Relaxed structures from a DFT study of Si on Ga's site at the threading screw (c-type) dislocation in GaN (P63mc)

They can include metastable forms and reference structures, such as a clean host or a free molecule. Learned potentials proposed many of the starting structures, and made any amorphous part.

The defect in the dipole's cell (Ga335N336Si, charge -1), relaxed in r2SCAN:
672
Lattice="17.5781 -19.2567 2.5678 20.6375 19.2567 -2.5087 0 0 10.3674" pbc="T T T"
N 15.392 13.271 -1.447
N 20.157 10.534 -1.26
N 23.326 10.556 -1.306
N 24.902 13.331 -1.292
N 18.565 13.285 -1.223
N 21.731 13.317 -1.176
N 20.115 16.079 -0.978
N 23.291 16.094 -1
Ga 13.759 8.682 -0.944
Ga 26.534 8.729 -0.87
Ga 15.356 11.433 -0.841
Ga 15.357 5.937 -0.676
Ga 24.947 5.977 -0.665
Ga 16.954 8.687 -0.706
Ga 23.344 8.72 -0.666
Ga 24.932 11.478 -0.729
Ga 20.151 8.702 -0.61
Ga 18.549 11.439 -0.644
Ga 21.741 11.463 -0.609
Ga 16.943 14.178 -0.617
Ga 18.558 5.951 -0.522
Ga 21.754 5.966 -0.516
Ga 20.13 14.207 -0.488
Ga 23.323 14.222 -0.518
Ga 16.97 3.205 -0.338
Ga 20.168 3.216 -0.287
Ga 23.359 3.233 -0.349
Ga 18.5 16.956 -0.29
N 4.235 3.234 -0.248
Ga 21.694 16.965 -0.241
Ga 12.203 0.46 0.017
Ga 15.398 0.464 -0.013
Ga 18.586 0.466 -0.003
Ga 21.76 0.477 0.002
N 7.489 3.222 0.056
N 9.262 0.387 0.232
Ga 2.611 2.286 0.233
N 32.632 3.281 0.221
Ga 23.399 -2.27 0.359
Ga 5.818 2.283 0.352
Ga 34.349 2.268 0.433
Ga 13.836 -2.28 0.485
N 9.054 5.938 0.491
Ga 26.575 -2.249 0.559
N 31.227 6.03 0.558
N 29.661 3.296 0.747
N 10.626 8.69 0.673
Ga 24.99 -5.029 0.752
N 8.951 -3.138 0.783
N 10.74 3.204 0.798
N 29.656 8.761 0.774
N 7.436 -5.917 0.929
Ga 12.253 -5.015 0.921
Ga 10.64 -2.239 0.942
Ga 9.049 2.381 0.867
Ga 7.393 5.024 0.867
N 31.361 -3.209 1.045
Ga 31.168 0.408 1.019
Ga 32.873 5.105 0.971
N 12.228 5.931 0.955
N 28.045 6.007 0.958
N 13.801 8.681 1.012
Ga 28.154 -5.029 1.139
Ga 8.992 7.769 1.134
N 26.481 8.752 1.083
N 15.4 11.428 1.113
Ga 10.658 -7.76 1.166
Si 31.207 2.631 1.228
N 16.975 8.672 1.247
N 24.901 11.505 1.225
N 5.814 -3.159 1.316
N 26.531 3.183 1.346
N 15.383 5.906 1.281
N 24.915 5.958 1.29
N 20.151 8.694 1.343
N 23.322 8.719 1.288
N 18.565 11.448 1.307
N 21.734 11.475 1.344
N 16.987 14.211 1.332
Ga 29.747 -7.811 1.405
Ga 9.068 -4.977 1.374
N 13.81 3.127 1.427
Ga 10.587 5.015 1.378
Ga 29.692 5.128 1.417
N 18.566 5.921 1.433
N 21.745 5.939 1.438
N 23.313 14.254 1.436
Ga 7.484 -7.763 1.514
N 34.53 -3.217 1.457
Ga 29.713 -2.277 1.471
Ga 12.171 7.775 1.514
N 20.147 14.23 1.465
Ga 31.334 -5.06 1.609
N 32.871 -0.469 1.62
N 28.24 0.374 1.596
N 16.988 3.156 1.62
N 23.36 3.178 1.608
Ga 28.108 7.836 1.58
Ga 13.766 10.526 1.61
N 7.161 -0.368 1.664
N 20.175 3.17 1.67
Ga 26.524 10.581 1.729
N 18.564 16.993 1.661
N 21.717 17.001 1.713
Ga 5.879 -5.026 1.788
N 1.002 -0.407 1.845
N 4.154 -0.389 1.803
N 29.534 -0.317 1.841
Ga 26.543 5.061 1.845
Ga 15.357 7.771 1.816
Ga 15.373 13.255 1.787
Ga 7.397 -2.25 1.891
N 36.019 -0.403 1.895
N 15.427 0.39 1.943
N 25.003 0.415 1.934
Ga 28.162 2.303 1.883
Ga 13.761 5.019 1.853
Ga 24.939 7.812 1.859
Ga 16.958 10.516 1.861
Ga 23.34 10.558 1.924
Ga 24.93 13.324 1.936
N 12.259 0.285 1.972
N 18.607 0.413 1.953
N 21.796 0.42 1.959
Ga 12.238 2.215 2.046
Ga 18.556 7.78 1.98
Ga 21.751 7.796 1.995
Ga 20.15 10.536 1.97
Ga 18.55 13.277 2.003
Ga 32.888 -2.313 2.053
Ga 16.963 5.033 2.083
Ga 23.356 5.054 2.084
Ga 21.737 13.298 2.052
Ga 4.244 -2.278 2.183
N 2.604 2.35 2.189
Ga 20.162 5.042 2.153
Ga 23.32 16.059 2.226
N 15.324 -16.037 2.346
N 18.58 -16.028 2.261
N 17.032 -2.337 2.276
N 20.226 -2.329 2.251
N 23.432 -2.326 2.318
Ga 8.806 0.342 2.308
Ga 15.395 2.283 2.308
Ga 24.977 2.314 2.275
N 5.797 2.377 2.302
Ga 20.126 16.038 2.25
N 13.849 -2.359 2.436
Ga 18.584 2.295 2.387
Ga 21.78 2.303 2.386
N 34.388 2.356 2.384
N 16.991 -13.294 2.53
N 20.205 -13.291 2.518
N 18.628 -5.07 2.483
N 21.826 -5.067 2.52
N 26.669 -2.341 2.539
N 18.611 -10.551 2.618
N 17.024 -7.806 2.641
N 20.222 -7.81 2.615
N 15.433 -5.074 2.592
Ga 34.345 0.423 2.629
Ga 2.582 0.459 2.585
Ga 5.709 0.472 2.583
N 13.793 -13.263 2.71
N 23.423 -13.299 2.688
N 21.818 -10.554 2.682
N 15.415 -10.538 2.712
N 23.422 -7.809 2.74
N 25.025 -5.058 2.707
Ga 17.023 -0.453 2.694
Ga 20.206 -0.447 2.692
Ga 23.403 -0.435 2.71
Ga 26.618 -0.433 2.711
Ga 37.612 0.448 2.654
Ga 16.97 -16.977 2.81
N 13.826 -7.801 2.817
Ga 13.857 -0.458 2.75
N 8.964 2.268 2.824
N 7.422 5.052 2.82
N 25.021 -10.562 2.903
N 12.243 -5.082 2.873
N 10.687 -2.418 2.902
N 31.171 2.897 2.89
N 32.898 5.177 2.911
N 12.212 -10.51 2.953
N 26.614 -7.806 3.009
Ga 18.634 -3.2 2.973
Ga 21.825 -3.192 2.997
Ga 4.19 3.205 2.976
Ga 18.597 -14.228 3.074
Ga 21.788 -14.227 3.149
N 10.618 -7.754 3.122
N 28.225 -5.045 3.099
Ga 15.458 -3.205 3.069
Ga 25.031 -3.17 3.149
Ga 10.722 -0.531 3.105
N 9.036 7.753 3.091
Ga 15.401 -14.23 3.17
Ga 20.204 -11.472 3.245
Ga 17.042 -5.955 3.209
Ga 20.224 -5.953 3.176
Ga 17.018 -11.474 3.26
Ga 18.623 -8.714 3.263
Ga 21.807 -8.712 3.316
Ga 23.409 -5.947 3.29
N 9.017 -4.981 3.334
Ga 7.373 3.172 3.268
N 10.632 4.961 3.34
Ga 23.388 -11.475 3.396
Ga 13.839 -11.445 3.433
Ga 15.443 -8.708 3.362
N 29.795 -7.811 3.362
Ga 13.866 -5.962 3.398
Ga 12.312 -3.232 3.371
N 29.966 -2.372 3.427
Ga 32.901 3.284 3.391
N 29.586 5.183 3.364
Ga 24.987 -8.717 3.518
N 7.436 -7.738 3.471
N 12.213 7.737 3.472
N 28.056 7.857 3.536
Ga 12.251 -8.682 3.601
Ga 26.583 -5.947 3.566
N 31.427 -5.081 3.563
N 13.803 10.506 3.565
Ga 10.655 -11.416 3.742
Ga 10.663 -5.919 3.743
N 5.848 -4.973 3.745
Ga 28.253 -3.188 3.653
Ga 8.982 5.914 3.715
N 26.489 10.591 3.684
N 15.399 13.27 3.738
Ga 28.162 -8.722 3.838
N 7.432 -2.168 3.849
Ga 29.983 -0.404 3.831
N 28.01 2.31 3.81
N 13.806 4.976 3.81
N 26.469 5.062 3.799
Ga 31.3 5.985 3.775
N 15.389 7.747 3.772
N 24.904 7.81 3.814
N 16.982 10.512 3.814
Ga 9.067 -8.671 3.93
N 18.568 7.764 3.933
N 21.741 7.784 3.948
Ga 10.58 8.684 3.899
N 20.158 10.533 3.922
N 23.323 10.561 3.878
N 24.9 13.338 3.891
Ga 29.767 -5.968 3.977
Ga 9.084 -3.157 3.987
N 33.009 -2.23 4.008
N 12.249 2.174 3.99
Ga 10.568 3.13 3.991
Ga 29.64 3.342 3.98
N 16.981 5.001 4.037
N 23.32 5.032 4.037
Ga 29.706 8.747 4.001
N 18.574 13.281 3.954
N 21.734 13.316 4.007
N 4.256 -2.231 4.139
N 20.156 5.017 4.106
Ga 7.481 -5.918 4.157
N 24.906 2.28 4.228
Ga 12.162 5.92 4.182
Ga 28.084 6.04 4.218
Ga 13.76 8.682 4.24
N 20.129 16.073 4.207
N 23.296 16.095 4.183
Ga 31.408 -3.269 4.299
N 15.396 2.243 4.261
N 18.577 2.26 4.341
N 21.752 2.27 4.34
Ga 26.515 8.758 4.318
Ga 15.359 11.432 4.343
Ga 5.896 -3.171 4.541
N 2.641 0.5 4.537
N 5.846 0.532 4.516
Ga 15.356 5.937 4.508
Ga 24.929 5.989 4.52
Ga 16.954 8.686 4.477
Ga 23.337 8.726 4.519
Ga 18.552 11.436 4.535
Ga 24.926 11.488 4.456
N 16.993 -0.49 4.649
N 20.181 -0.484 4.646
N 34.507 0.498 4.597
N 37.673 0.494 4.607
Ga 13.754 3.192 4.649
Ga 26.539 3.255 4.582
Ga 20.15 8.702 4.573
Ga 21.739 11.464 4.575
Ga 16.958 14.175 4.55
Ga 34.527 -3.223 4.666
N 13.787 -0.505 4.707
N 23.346 -0.482 4.663
N 26.45 -0.494 4.673
N 31.349 0.584 4.747
Ga 18.556 5.951 4.662
Ga 21.749 5.967 4.668
Ga 20.135 14.203 4.696
Ga 23.323 14.225 4.666
N 16.98 -16.915 4.764
Ga 28.117 0.453 4.841
Ga 16.97 3.205 4.846
Ga 23.354 3.233 4.836
N 18.615 -3.224 4.928
Ga 7.504 -0.403 4.902
N 4.242 3.233 4.934
Ga 20.166 3.215 4.897
Ga 18.521 16.946 4.896
Ga 21.703 16.964 4.941
N 18.602 -14.179 5.028
N 15.406 -3.225 5.026
N 21.821 -3.226 4.954
Ga 4.251 -0.449 5.035
Ga 32.866 -0.434 5.007
N 15.406 -14.179 5.123
N 21.799 -14.173 5.102
N 20.224 -5.966 5.13
N 25.03 -3.231 5.11
Ga 1.046 -0.462 5.068
Ga 36.072 -0.476 5.098
N 10.468 -0.402 5.086
Ga 24.931 0.503 5.15
N 17.013 -11.441 5.214
N 20.212 -11.444 5.198
N 18.619 -8.704 5.217
N 17.02 -5.958 5.163
N 23.428 -5.974 5.246
Ga 12.204 0.461 5.2
Ga 15.399 0.465 5.17
Ga 18.589 0.466 5.18
Ga 21.769 0.476 5.184
N 7.492 3.22 5.239
N 23.413 -11.46 5.349
N 15.42 -8.685 5.316
N 21.821 -8.712 5.27
N 12.177 -3.196 5.334
N 32.847 3.252 5.323
N 13.827 -11.398 5.386
N 13.808 -5.948 5.354
N 9.264 0.387 5.416
Ga 2.622 2.283 5.417
Ga 18.581 -16.058 5.485
N 25.02 -8.733 5.473
N 26.625 -5.981 5.522
Ga 17.024 -2.282 5.505
Ga 20.215 -2.28 5.478
Ga 23.405 -2.269 5.54
Ga 5.822 2.281 5.536
Ga 15.384 -16.073 5.553
N 12.211 -8.675 5.557
N 28.259 -3.208 5.597
Ga 34.461 2.258 5.602
Ga 20.192 -13.303 5.746
N 10.618 -11.415 5.695
N 10.6 -5.917 5.702
Ga 18.628 -5.031 5.713
Ga 21.813 -5.032 5.747
Ga 13.837 -2.278 5.668
Ga 26.585 -2.256 5.744
N 9.053 5.932 5.674
N 31.256 5.982 5.738
Ga 17.013 -13.307 5.757
Ga 18.615 -10.546 5.848
N 28.207 -8.746 5.795
Ga 20.216 -7.789 5.844
Ga 15.441 -5.03 5.822
Ga 31.274 2.199 5.849
Ga 23.376 -13.312 5.914
Ga 21.798 -10.55 5.91
Ga 15.445 -10.522 5.946
N 9.027 -8.67 5.885
Ga 17.035 -7.78 5.872
N 29.809 -5.979 5.934
Ga 24.994 -5.029 5.934
N 29.626 3.231 5.922
N 10.623 8.676 5.855
Ga 13.87 -13.247 5.955
Ga 13.847 -7.775 6.048
Ga 23.399 -7.795 5.968
N 8.953 -3.134 5.966
N 10.741 3.201 5.982
N 29.668 8.744 5.958
Ga 24.983 -10.567 6.129
N 7.435 -5.909 6.114
Ga 12.254 -5.011 6.104
Ga 10.641 -2.237 6.126
Ga 9.05 2.379 6.05
Ga 7.392 5.021 6.05
Ga 32.891 5.028 6.127
N 12.228 5.925 6.138
Ga 12.253 -10.517 6.183
Ga 26.575 -7.803 6.232
N 31.419 -3.204 6.229
N 28.08 5.979 6.171
N 13.801 8.669 6.195
Ga 10.66 -7.751 6.35
Ga 28.161 -5.036 6.311
Ga 8.988 7.761 6.317
N 26.495 8.741 6.273
N 15.404 11.399 6.296
N 16.978 8.66 6.431
N 24.908 11.501 6.411
N 5.816 -3.156 6.499
N 26.537 3.16 6.544
N 15.383 5.901 6.465
N 24.922 5.95 6.476
N 20.157 8.683 6.526
N 23.328 8.715 6.473
N 18.578 11.419 6.488
N 21.739 11.47 6.529
N 17.021 14.131 6.502
Ga 29.752 -7.808 6.589
Ga 9.069 -4.972 6.557
N 34.571 -3.22 6.613
Ga 29.741 -2.278 6.587
N 13.81 3.124 6.61
Ga 10.587 5.012 6.562
Ga 29.733 5.033 6.577
N 18.568 5.916 6.617
N 21.75 5.934 6.623
N 23.317 14.253 6.62
Ga 7.482 -7.754 6.699
Ga 12.17 7.768 6.698
N 20.153 14.223 6.651
Ga 31.345 -5.056 6.802
N 7.164 -0.366 6.848
N 28.26 0.332 6.828
N 16.988 3.153 6.803
N 23.36 3.174 6.794
Ga 28.125 7.816 6.768
Ga 13.765 10.511 6.793
N 20.175 3.168 6.854
Ga 26.53 10.573 6.914
N 18.558 16.98 6.855
N 21.719 17.003 6.896
Ga 5.879 -5.022 6.971
N 1.022 -0.409 7.026
N 4.162 -0.387 6.987
N 32.941 -0.438 6.998
Ga 28.193 2.278 7.038
Ga 13.761 5.016 7.036
Ga 26.553 5.044 7.021
Ga 15.358 7.764 7
Ga 24.946 7.805 7.043
Ga 16.965 10.502 7.045
Ga 15.382 13.22 6.966
Ga 7.399 -2.248 7.075
N 36.082 -0.42 7.063
N 15.426 0.389 7.127
N 18.605 0.412 7.136
N 21.793 0.418 7.142
N 24.993 0.402 7.113
Ga 23.346 10.554 7.108
Ga 24.934 13.322 7.12
Ga 32.949 -2.354 7.213
N 29.527 -0.378 7.156
N 12.259 0.283 7.156
Ga 12.238 2.213 7.231
Ga 18.56 7.774 7.164
Ga 21.757 7.79 7.18
Ga 20.161 10.521 7.155
Ga 18.576 13.235 7.19
Ga 21.744 13.295 7.237
Ga 16.965 5.03 7.267
Ga 20.165 5.039 7.337
Ga 23.361 5.048 7.269
N 18.603 -16.026 7.442
Ga 4.247 -2.277 7.367
N 20.222 -2.33 7.435
N 2.609 2.351 7.375
Ga 20.135 16.035 7.435
Ga 23.322 16.058 7.411
N 15.394 -16.025 7.515
N 17.03 -2.338 7.46
N 23.421 -2.332 7.5
Ga 8.808 0.343 7.492
Ga 15.395 2.282 7.492
Ga 24.978 2.302 7.457
N 5.8 2.379 7.486
N 13.848 -2.36 7.62
Ga 18.584 2.293 7.571
Ga 21.779 2.301 7.57
N 34.425 2.347 7.576
N 17.003 -13.288 7.712
N 20.21 -13.291 7.701
N 18.625 -5.07 7.667
N 21.819 -5.07 7.702
N 26.644 -2.382 7.721
N 18.613 -10.55 7.802
N 17.023 -7.807 7.826
N 20.219 -7.811 7.798
N 15.432 -5.075 7.776
Ga 31.357 0.384 7.787
Ga 34.495 0.435 7.817
Ga 37.648 0.447 7.837
Ga 2.593 0.46 7.769
Ga 5.713 0.473 7.768
N 13.811 -13.267 7.912
N 23.422 -13.303 7.871
N 21.817 -10.557 7.865
N 15.417 -10.539 7.9
N 23.416 -7.817 7.923
N 25.009 -5.076 7.89
Ga 13.857 -0.459 7.934
Ga 17.022 -0.454 7.878
Ga 26.593 -0.461 7.88
Ga 20.203 -0.449 7.875
Ga 23.395 -0.441 7.894
Ga 17.005 -16.98 7.992
N 13.825 -7.804 8.001
N 8.965 2.269 8.008
N 31.23 2.283 7.956
N 7.422 5.052 8.004
N 25.015 -10.576 8.085
N 12.215 -10.52 8.139
N 12.243 -5.083 8.057
N 10.688 -2.419 8.086
N 32.845 5.044 8.094
N 26.596 -7.846 8.187
Ga 18.631 -3.201 8.157
Ga 21.816 -3.196 8.181
Ga 4.192 3.207 8.161
Ga 18.604 -14.227 8.257
Ga 21.789 -14.229 8.332
N 10.62 -7.759 8.307
N 28.177 -5.16 8.263
Ga 15.457 -3.206 8.254
Ga 25.003 -3.188 8.336
Ga 10.722 -0.533 8.29
N 9.034 7.752 8.275
Ga 15.421 -14.231 8.352
Ga 17.021 -11.473 8.444
Ga 20.203 -11.473 8.429
Ga 18.622 -8.714 8.447
Ga 17.04 -5.956 8.394
Ga 20.219 -5.955 8.36
Ga 15.442 -8.71 8.548
Ga 21.801 -8.717 8.5
N 29.791 -7.842 8.544
Ga 23.395 -5.957 8.474
N 9.018 -4.983 8.518
N 29.866 -2.685 8.496
Ga 7.374 3.173 8.452
Ga 32.812 3.156 8.512
N 10.632 4.961 8.524
N 29.668 5.001 8.538
Ga 13.841 -11.455 8.62
Ga 23.383 -11.483 8.58
Ga 13.865 -5.965 8.582
Ga 12.312 -3.234 8.555
Ga 24.972 -8.738 8.703
N 7.442 -7.745 8.656
N 31.424 -5.153 8.748
N 12.211 7.736 8.656
N 28.085 7.797 8.721
N 13.8 10.505 8.75
Ga 12.25 -8.691 8.784
Ga 26.542 -6.003 8.754
Ga 28.144 -3.338 8.811
Ga 10.663 -11.454 8.915
Ga 10.664 -5.923 8.926
N 5.851 -4.975 8.929
Ga 8.982 5.914 8.899
N 26.498 10.569 8.868
Ga 28.154 -8.74 9.021
N 7.433 -2.168 9.033
N 28.04 2.25 9.014
N 13.806 4.975 8.994
N 26.488 5.032 8.974
Ga 31.296 5.952 8.969
N 15.389 7.747 8.956
N 24.913 7.797 8.997
N 16.98 10.513 8.998
Ga 9.072 -8.684 9.111
N 33.075 -2.498 9.135
Ga 29.603 -0.916 9.104
Ga 29.755 3.14 9.147
N 18.569 7.764 9.117
N 21.744 7.783 9.133
Ga 10.579 8.683 9.084
Ga 29.753 -6.006 9.159
Ga 9.084 -3.158 9.171
N 12.249 2.173 9.175
Ga 10.568 3.13 9.175
N 16.982 5.001 9.221
N 23.329 5.031 9.222
Ga 29.713 8.729 9.185
Ga 7.484 -5.922 9.341
N 4.257 -2.23 9.323
N 20.159 5.017 9.29
N 15.396 2.242 9.445
N 24.912 2.275 9.41
Ga 12.162 5.919 9.366
Ga 28.134 5.959 9.374
Ga 31.381 -3.345 9.473
N 18.578 2.26 9.525
N 21.754 2.27 9.524
N 31.328 -0.27 9.585
Ga 5.896 -3.171 9.724
N 2.637 0.501 9.723
N 5.844 0.534 9.7
N 16.991 -0.491 9.833
N 20.175 -0.486 9.83
N 23.329 -0.485 9.847
N 26.399 -0.506 9.838
N 34.496 0.485 9.764
N 37.665 0.492 9.794
Ga 13.754 3.192 9.833
Ga 26.554 3.238 9.758
Ga 34.589 -3.35 9.87
N 13.786 -0.507 9.891
N 16.99 -16.916 9.954
Ga 33.075 -0.776 10.031
Ga 28.036 0.477 10.011
N 18.613 -3.227 10.112
N 21.816 -3.229 10.138
Ga 7.502 -0.403 10.087
N 18.6 -14.178 10.212
N 15.404 -3.228 10.21
Ga 4.249 -0.448 10.221
N 15.403 -14.187 10.309
N 21.798 -14.172 10.286
N 17.016 -5.964 10.348
N 20.221 -5.968 10.315
N 25.021 -3.235 10.296
Ga 1.044 -0.461 10.257
Ga 36.076 -0.474 10.309
N 10.466 -0.403 10.271
Ga 24.905 0.504 10.338
N 17.008 -11.445 10.398
N 20.209 -11.444 10.382
N 18.616 -8.706 10.401
N 23.425 -5.976 10.431
N 23.411 -11.46 10.534
N 15.412 -8.701 10.502
N 21.819 -8.713 10.454
N 13.806 -5.954 10.538
N 12.175 -3.199 10.518
N 13.807 -11.444 10.574
Ga 18.584 -16.056 10.671
N 12.208 -8.691 10.741
N 25.017 -8.736 10.66
N 26.616 -5.988 10.713
Ga 17.022 -2.283 10.689
Ga 20.212 -2.281 10.663
Ga 15.39 -16.07 10.751
N 28.231 -3.222 10.776
Ga 17.008 -13.308 10.942
Ga 20.19 -13.302 10.93
N 10.618 -11.456 10.873
N 10.599 -5.924 10.886
Ga 18.624 -5.034 10.897
Ga 21.811 -5.034 10.932
Ga 18.61 -10.548 11.032
N 28.201 -8.751 10.979
Ga 20.213 -7.791 11.029
Ga 15.438 -5.033 11.006
Ga 13.83 -13.308 11.122
Ga 23.375 -13.311 11.098
Ga 21.796 -10.55 11.094
Ga 15.429 -10.545 11.127
N 9.029 -8.688 11.067
Ga 17.029 -7.789 11.056
N 29.792 -5.987 11.118
Ga 13.843 -7.783 11.231
Ga 23.398 -7.795 11.153
Ga 24.982 -10.568 11.315
Ga 12.246 -10.535 11.365
Ga 26.573 -7.804 11.421
